Relaxed structures: LaScO3/PbZr0.75Sn0.25O3 on PrScO3(001)

Each layer is strained to the substrate's lattice, and an alloy is one ordered cell. In a superlattice, the layers' middles were held while the interfaces relaxed.

A superlattice of the two layers (La11O72Pb13Sc11Sn3Zr10), relaxed in r2SCAN:
120
Lattice="5.708 0 0 0 5.708 0 0.1233 -0.1603 49.6975" pbc="T T T"
O 4.055 1.238 0.425
O 4.484 4.075 0.449
O 0.516 0.161 2.045
La 5.653 2.617 2.038
O 2.338 2.989 2.027
La 2.886 5.493 2.041
O 4.03 1.178 3.652
O 4.528 4.025 3.654
Sc 5.698 -0.002 4.066
Sc 2.864 2.855 4.08
O 1.174 1.689 4.482
O 1.683 4.542 4.471
La 2.797 0.223 6.097
O 3.408 2.686 6.099
La 0.056 3.078 6.097
O 5.152 5.538 6.099
O 1.175 1.685 7.702
O 1.679 4.539 7.702
Sc 5.708 0 8.127
Sc 2.854 2.854 8.127
O 4.029 1.169 8.551
O 4.533 4.023 8.551
O 0.556 0.169 10.158
La 5.652 2.628 10.158
O 2.298 3.023 10.158
La 2.91 5.482 10.158
O 4.029 1.169 11.766
O 4.533 4.023 11.766
Sc 5.708 0 12.19
Sc 2.854 2.854 12.19
O 1.175 1.685 12.614
O 1.679 4.539 12.614
La 2.798 0.226 14.222
O 3.41 2.685 14.222
La 0.056 3.08 14.222
O 5.152 5.539 14.222
O 1.174 1.686 15.826
O 1.682 4.539 15.831
Sc 5.707 0.003 16.251
Sc 2.859 2.849 16.253
O 4.025 1.161 16.67
O 4.535 4.023 16.681
O 0.554 0.162 18.278
La 5.664 2.638 18.3
O 2.322 3.012 18.28
La 2.911 5.47 18.283
O 4.041 1.18 19.871
O 4.53 4.024 19.947
Sc 5.724 0.013 20.298
Sc 2.844 2.82 20.31
O 1.097 1.752 20.649
O 1.643 4.497 20.658
Pb 2.831 0.089 22.26
La 0.055 3.095 22.289
O 3.353 2.819 22.399
O 5.326 5.559 22.395
O 1.13 1.736 24.108
O 1.647 4.484 24.127
Zr 5.701 0.057 24.436
Zr 2.904 2.867 24.436
O 3.982 1.111 24.721
O 4.617 3.961 24.653
Pb 2.845 0.095 26.628
O 2.571 2.753 26.572
Pb 5.765 2.997 26.598
O 0.321 5.6 26.557
O 4.088 4.441 28.435
O 4.489 1.608 28.566
Zr 5.743 -0.009 28.657
Sn 2.864 2.835 28.655
O 1.697 1.172 28.843
O 1.208 3.985 28.798
Pb 5.679 2.884 30.723
O 3.114 2.982 30.751
O 5.514 5.474 30.769
Pb 2.956 5.601 30.797
O 1.157 1.685 32.663
Zr 5.755 -0.062 32.867
O 3.989 1.028 32.872
Zr 2.901 2.792 32.867
O 1.814 4.557 32.863
O 4.646 3.9 33.071
Pb 2.851 -0.007 34.948
O 0.259 0.117 34.969
O 2.707 2.578 34.982
Pb 0.111 2.728 35.024
O 4.108 4.41 36.856
Zr 5.774 -0.086 37.075
O 4.584 1.603 37.065
Sn 2.92 2.768 37.075
O 1.257 3.932 37.084
O 1.732 1.125 37.293
Pb 5.729 2.808 39.125
O 3.134 2.958 39.168
O 5.582 5.418 39.181
Pb 2.99 5.542 39.201
O 1.195 1.638 41.067
Zr 5.797 -0.118 41.287
O 4.035 0.986 41.309
Zr 2.936 2.744 41.28
O 1.865 4.521 41.26
O 4.682 3.854 41.477
Pb 2.885 -0.066 43.346
O 0.337 0.072 43.377
Pb 0.151 2.639 43.429
O 2.71 2.563 43.389
O 4.61 1.547 45.331
O 4.144 4.363 45.28
Sn 2.972 2.711 45.474
Zr 5.794 5.54 45.508
O 1.36 3.951 45.575
O 1.707 1.145 45.75
Pb 0.128 2.478 47.51
O 5.493 -0.032 47.584
O 3.247 2.831 47.564
Pb 2.997 5.411 47.56
O 1.219 1.61 49.494
O 1.902 4.481 49.521
Zr 2.943 2.672 49.646
Sc 0.148 5.508 49.682
